Relaxed structures from a DFT study of gaseous RhBr; name: rhodium monobromide

They can include metastable forms and fragments. An ion may have rearranged or come apart. Learned potentials proposed many of the starting structures.

The neutral form of RhBr (1 Br and 1 Rh atoms, triplet), relaxed in ωB97X-D3(BJ):
2
pbc="F F F"
Rh 0.716 0.927 0.252
Br -0.716 -0.927 -0.252

The cation of RhBr (1 Br and 1 Rh atoms, charge +1, quartet), relaxed in ωB97X-D3(BJ):
2
pbc="F F F"
Rh 0.703 0.885 0.239
Br -0.703 -0.885 -0.239

The anion of RhBr (1 Br and 1 Rh atoms, charge -1, doublet), relaxed in ωB97X-D3(BJ):
2
pbc="F F F"
Rh 0.707 0.96 0.239
Br -0.707 -0.96 -0.239
